Relaxed point defects in Al3Ni2 (P-3m1)

Each is one defect in a periodic cell, named by the atoms that it adds and removes. Nearby atoms may have rearranged, and its site needn't be the most stable one. Unless it was free, the lattice is the bulk crystal's, which may come from another functional.

One interstitial He atom (Al9HeNi6), relaxed in r2SCAN with the lattice free:
16
Lattice="6.0496 -3.4926 -0.0004 12.099 -0.0003 -0.0008 16.1317 -0.0004 4.8726" pbc="T T T"
Al 8.066 -0.002 0.055
Ni 6.051 -1.164 0.689
Ni 10.081 -1.164 0.689
Ni 14.116 -1.168 0.689
Al 12.085 -2.363 1.685
Al 16.111 -2.301 1.685
Al 20.202 -2.326 1.685
He 12.096 0 2.418
Al 14.137 -1.195 3.15
Al 22.146 -1.17 3.149
Al 18.164 -1.133 3.149
Ni 20.166 -2.33 4.145
Ni 24.196 -2.331 4.146
Ni 28.231 -2.328 4.145
Al 16.132 -0.002 4.78
Al 20.166 -0.001 4.853
